Relaxed structures: amorphous Hf54Ti33Ta13 oxide

A learned potential made each cell by melting and quenching, and DFT then relaxed it at 0 K.

A cell of the glass, with its volume free (Hf18O68Ta4Ti11), relaxed in r2SCAN+rVV10:
101
Lattice="10.6099 0 0 0 10.6099 0 0 0 10.6099" pbc="T T T"
O 2.028 0.347 0.161
O 4.049 5.257 0.283
Hf 6.258 1.275 0.351
O 6.765 5.052 0.356
O 9.211 4.132 0.453
O 1.615 8.506 0.59
O 10.593 1.708 0.713
O 9.777 9.063 0.753
Ta 3.527 9.908 0.834
Hf 7.543 9.192 1.108
O 8.059 0.676 1.191
O 1.667 6.149 1.292
O 4.052 7.931 1.252
Ta 1.95 2.138 1.403
O 5.528 10.233 1.528
O 3.649 1.202 1.739
Hf 5.365 4.271 1.653
O 9.166 6.429 1.689
Hf 0.301 7.578 2.015
O 0.875 3.672 2.133
O 3.322 3.681 2.187
O 5.964 2.324 2.316
Hf 9.518 4.435 2.329
Hf 9.794 0.657 2.434
O 6.601 8.14 2.604
O 1.243 0.943 2.772
O 7.473 4.418 2.831
Ti 2.168 5.01 2.767
O 5.336 5.859 2.78
O 3.314 9.678 2.939
O 8.609 9.634 2.984
O 9.193 2.455 3.083
Hf 4.595 7.816 3.17
Hf 4.845 0.587 3.376
O 0.201 5.81 3.441
O 0.633 8.907 3.362
O 2.835 6.74 3.612
O 6.79 0.664 4.022
Hf 7.396 2.6 4.033
Hf 6.852 5.812 4.293
Ta 7.334 9.17 4.33
O 5.352 9.358 4.408
Hf 1.629 10.287 4.435
O 2.052 4.392 4.526
O 3.535 1.503 4.597
O 7.987 7.399 4.598
O 10.354 0.43 4.71
O 6.026 3.844 4.944
O 5.094 6.737 5.021
O 8.765 4.532 5.06
Hf 0.179 5.054 5.337
Hf 3.159 6.538 5.647
O 2.198 8.681 5.696
O 8.219 1.843 5.759
Hf 2.621 2.782 5.86
O 0.563 3.17 5.963
O 7.981 9.56 6.069
O 3.734 4.616 6.2
O 1.682 0.901 6.295
Hf 10.27 1.444 6.539
O 6.897 5.777 6.455
Ti 5.486 4.628 6.629
O 1.449 5.989 6.589
Ti 8.368 4.707 7.045
O 9.799 5.804 7.068
O 6.658 3.413 7.446
O 3.725 7.448 7.363
Ti 7.522 1.727 7.472
Ti 2.585 8.803 7.498
O 6.254 0.466 7.647
O 9.13 3.069 7.642
O 3.656 10.327 7.635
O 3.284 2.677 7.814
Ti 7.78 9.521 7.863
O 8.901 0.592 7.99
O 6.257 8.516 8.002
Ti 0.622 5.815 8.429
O 0.548 1.755 8.491
O 5.106 4.854 8.52
O 9.295 8.723 8.5
O 1.209 9.894 8.529
Ti 5.167 9.771 8.701
Hf 2.39 1.061 8.784
O 1.56 7.569 8.801
O 8.017 5.188 8.86
O 2.469 5.377 9.023
O 0.24 4.274 9.109
Ti 3.584 4.054 9.431
Ti 6.572 4.068 9.414
O 7.57 2.359 9.608
Hf 9.762 2.69 9.681
Ta 0.149 8.717 9.658
O 3.794 8.794 9.702
O 10.204 6.758 9.854
O 6.819 10.101 9.912
O 4.463 0.541 9.995
O 2.453 2.762 10.228
O 5.24 3.057 10.417
Hf 2.93 6.936 10.447
O 7.533 7.599 10.5
Ti 8.422 6.108 10.555

A cell of the glass, with its volume free (Hf17O66Ta4Ti11), relaxed in r2SCAN+rVV10:
98
Lattice="10.5851 0 0 0 10.5851 0 0 0 10.5851" pbc="T T T"
O 9.064 7.842 0.163
O 3.669 4.211 0.268
O 6.404 4.32 0.322
O 2.712 7.106 0.367
O 5.596 0.9 0.539
O 2.989 1.75 0.616
O 9.237 2.629 0.65
Ti 8.346 4.317 0.722
O 7.927 10.27 0.675
Ti 4.441 7.643 0.848
Ta 1.708 8.84 0.761
Ti 4.016 0.25 0.926
O 1.284 3.395 0.995
Hf 1.421 5.506 1.016
O 10.003 5.34 1.078
Hf 0.217 1.516 1.505
O 7.643 6.119 1.54
Ti 9.195 6.99 1.701
O 3.522 9.111 1.732
O 0.79 7.404 1.922
O 0.853 10.114 1.898
O 4.745 6.531 2.161
Hf 3.031 2.987 2.313
Hf 6.067 5.046 2.363
O 7.829 3.787 2.53
Hf 7.878 10.144 2.6
O 9.146 8.578 2.716
O 3.907 0.984 2.787
O 9.322 1.034 2.799
O 4.984 3.428 2.864
O 1.445 1.861 3.035
O 1.858 4.82 3.041
O 6.827 1.16 3.344
O 6.487 9.101 3.59
O 9.915 6.313 3.725
Hf 8.359 2.466 3.943
Hf 0.236 8.272 3.892
O 6.529 5.784 4.13
Hf 2.395 0.631 4.341
Hf 5.238 1.923 4.331
O 10.139 3.538 4.388
O 3.312 2.648 4.51
Ta 0.601 5.175 4.515
O 1.918 9.263 4.51
O 1.35 6.92 5.076
O 9.641 9.295 5.133
O 4.51 7.527 5.229
O 4.299 0.051 5.262
O 6.849 2.729 5.314
O 9.312 1.353 5.432
Hf 5.861 9.203 5.418
O 4.477 4.702 5.659
Ta 5.9 6.057 5.848
O 1.564 1.479 5.879
O 1.731 4.251 6.026
Hf 2.805 8.062 6.133
O 7.201 0.007 6.31
Hf 0.036 2.696 6.343
Ti 3.432 3.497 6.313
Ti 9.095 10.373 6.449
O 4.727 2.052 6.533
O 10.192 5.026 6.464
O 7.421 5.145 6.498
O 6.752 7.731 6.457
O 2.309 9.719 7.183
Hf 6.745 2.052 7.338
O 8.686 3.074 7.348
Ti 3.978 0.364 7.439
O 4.649 9.001 7.367
O 2.301 6.715 7.495
O 10.243 1.015 7.667
Ti 8.698 5.168 7.742
O 5.214 5.982 7.811
O 9.963 9.231 7.753
Ti 1.085 5.461 7.881
O 0.631 3.322 8.28
O 3.497 3.91 8.266
O 5.46 0.641 8.422
O 2.695 1.333 8.398
O 10.194 6.462 8.382
O 6.124 3.539 8.466
O 7.792 6.673 8.593
Hf 5.966 7.82 8.564
Hf 1.073 10.361 8.612
O 7.521 9.127 8.826
O 7.8 1.255 8.99
Ti 9.155 7.986 8.96
Hf 9.467 2.356 9.19
Ta 5.039 4.708 9.437
O 8.759 4.31 9.471
Hf 2.227 2.982 9.657
O 1.514 5.102 9.653
O 0.573 8.776 9.832
Ti 6.729 10.522 9.945
O 0.519 1.27 10.055
O 5.281 6.548 10.108
O 2.693 10.025 10.154
O 5.388 9.013 10.303

A cell of the glass, with its volume free (Hf18O68Ta4Ti11), relaxed in r2SCAN+rVV10:
101
Lattice="10.666 0 0 0 10.666 0 0 0 10.666" pbc="T T T"
O 5.396 0.822 0.081
Hf 4.816 3.009 0.104
Ta 1.841 3.636 0.274
O 9.683 7.562 0.3
O 1.983 7.668 0.305
O 10.637 10.535 0.395
O 3.065 1.924 0.493
O 6.95 2.793 0.549
Ta 7.344 4.955 0.464
Hf 3.914 7.943 0.981
Ti 7.497 8.243 1.091
O 9.102 1.651 1.222
O 0.634 4.97 1.199
O 5.792 8.842 1.174
O 3.286 4.211 1.363
O 5.68 4.64 1.362
Hf 0.505 6.951 1.381
O 1.746 0.302 1.795
O 7.617 6.453 1.806
O 0.805 2.705 1.917
Hf 5.154 0.176 2.015
O 7.144 0.482 1.957
Ti 10.63 1.106 2.094
O 8.448 4.269 2.132
O 3.97 6.705 2.444
O 3.654 9.466 2.379
O 5.237 2.118 2.645
Hf 7.599 2.372 2.595
O 1.079 8.385 2.75
O 7.853 8.762 2.856
Hf 4.4 4.905 2.985
Hf 10.544 4.237 3.097
O 10.045 6.463 3.109
Ti 2.097 10.004 3.293
O 1.624 5.532 3.594
Ti 8.061 5.97 3.565
O 9.424 2.373 3.664
O 0.503 0.372 3.883
O 6.296 5.287 3.883
O 5.702 10.447 4.075
O 3.531 3.377 4.18
O 3.279 0.421 4.386
Ti 6.921 9.074 4.4
Ta 0.881 7.336 4.463
O 6.905 2.386 4.595
O 9.094 4.792 4.594
O 0.856 3.39 4.724
Hf 4.846 1.876 4.803
O 7.706 7.185 4.937
O 2.279 8.649 4.902
O 3.941 5.702 5.022
Ti 2.414 4.65 5.217
O 5.381 8.167 5.193
Ti 0.554 1.658 5.282
O 10.167 8.176 5.305
Hf 8.447 3.227 5.713
Hf 4.002 9.55 5.657
Hf 5.847 6.185 5.791
O 7.789 9.758 5.849
O 1.089 6.08 5.898
O 9.592 1.478 6.198
O 4.678 3.135 6.448
O 7.1 4.638 6.382
O 1.838 1.604 6.456
O 4.873 0.472 6.579
Hf 8.752 7.879 6.742
O 2.123 4.228 7.007
Hf 8.172 0.502 7.34
O 7.38 2.433 7.304
O 9.901 3.848 7.332
O 6.989 7.165 7.321
O 3.523 9.042 7.546
O 5.067 5.603 7.57
Ti 6.017 3.806 7.75
Ti 0.707 5.574 7.722
Hf 3.175 2.644 7.783
O 9.9 6.678 7.814
O 9.141 9.443 8.003
O 1.887 6.76 8.321
O 2.96 0.875 8.677
Hf 4.826 10.601 8.743
O 6.827 0.342 8.75
O 5.059 2.364 8.769
O 5.729 8.773 8.813
Ti 5.823 7.007 8.86
Ti 2.679 8.197 8.983
O 9.096 1.408 9.096
Ta 9.953 3.166 9.063
O 1.199 9.405 9.074
O 0.709 4.541 9.39
O 3.183 3.817 9.518
O 6.192 4.49 9.521
O 4.158 7.063 9.813
Hf 9.995 9.147 9.813
O 0.851 2.174 9.859
O 8.821 4.238 10.054
Hf 1.923 0.344 10.35
O 7.067 6.785 10.265
O 3.527 9.653 10.262
Hf 7.579 0.9 10.584
O 8.155 9.595 10.654

A cell of the glass, with its volume free (Hf18O68Ta4Ti11), relaxed in r2SCAN+rVV10:
101
Lattice="10.66 0 0 0 10.66 0 0 0 10.66" pbc="T T T"
O 1.699 7.765 0.211
Ti 5.045 8.714 0.218
O 7.402 2.031 0.496
O 9.006 10.206 0.534
O 4.411 6.634 0.65
O 9.385 7.708 0.585
Ta 2.642 6.026 0.719
O 6.536 7.689 0.714
O 6.448 10.085 0.713
Ti 6.244 5.774 0.848
O 4.373 1.81 1.177
O 3.099 4.321 1.217
O 10.545 2.076 1.423
O 8.811 4.012 1.501
O 0.308 5.342 1.53
O 3.982 9.139 1.533
O 5.819 3.916 1.624
Ti 9.256 5.944 1.641
Hf 10.615 0.076 1.764
Hf 7.888 8.863 1.766
O 2.067 0.283 1.885
O 7.182 5.795 2.428
O 0.52 8.882 2.436
O 2.368 6.763 2.541
Hf 4.049 3.186 2.73
Hf 2.492 8.967 2.834
Hf 10.552 3.641 2.892
O 9.068 7.453 2.929
O 1.917 2.943 3.026
Ti 7.406 3.794 3.08
O 8.851 10.127 3.077
O 8.645 2.455 3.424
O 6.828 8.249 3.422
O 9.279 5.125 3.543
O 5.975 2.731 3.732
O 0.192 0.319 3.906
O 4.156 4.919 3.944
O 3.82 7.875 4.122
O 3.831 1.788 4.174
Ti 7.76 6.563 4.236
Hf 10.073 8.729 4.238
Hf 1.894 1.354 4.323
O 5.676 10.633 4.348
Ta 2.801 6.171 4.392
O 2.654 10.098 4.505
O 7.124 4.753 4.65
O 1.314 5.002 4.727
O 0.004 2.703 4.76
Hf 9.178 1.154 4.934
O 1.28 7.896 4.852
Hf 5.509 8.711 4.861
Ti 5.471 1.528 5.127
O 6.254 6.859 5.376
O 8.9 7.475 5.45
O 9.338 9.918 5.759
O 7.332 1.581 5.873
Hf 5.493 4.993 5.933
Ti 0.888 3.801 6.084
O 3.567 6.144 6.144
O 1.901 2.073 6.191
Ti 2.292 8.919 6.158
O 4.633 3.224 6.269
O 6.613 9.289 6.495
O 4.157 8.833 6.597
O 4.549 0.812 6.939
O 9.741 1.623 6.93
O 1.322 10.195 6.87
O 7.049 4.091 7.074
O 10.418 4.612 7.178
Hf 8.392 8.69 7.177
O 2.183 4.144 7.478
Hf 3.365 2.395 7.581
O 2.122 7.714 7.601
Hf 7.922 2.358 7.692
O 5.35 5.858 7.797
Hf 5.281 9.898 7.951
Ti 3.673 6.853 8.053
O 8.066 7.01 8.056
Hf 0.224 0.438 8.292
O 9.978 9.234 8.473
Ti 0.894 5.03 8.635
Hf 7.223 5.389 8.639
O 7.25 9.839 8.768
O 1.892 1.387 8.898
O 6.463 1.645 8.963
O 8.477 3.804 9.028
O 4.72 8.098 9.044
O 0.066 6.625 9.121
O 9.188 1.305 9.33
O 2.677 5.803 9.373
O 4.015 2.435 9.517
O 0.431 3.825 9.834
O 4.261 10.36 9.795
O 5.777 4.506 9.95
Ta 0.077 8.24 10.051
Ti 7.613 0.311 10.21
O 0.827 10.241 10.321
Hf 2.889 0.811 10.629
Ta 5.635 2.722 10.587
Hf 9.42 2.954 10.574
O 7.854 5.742 10.649
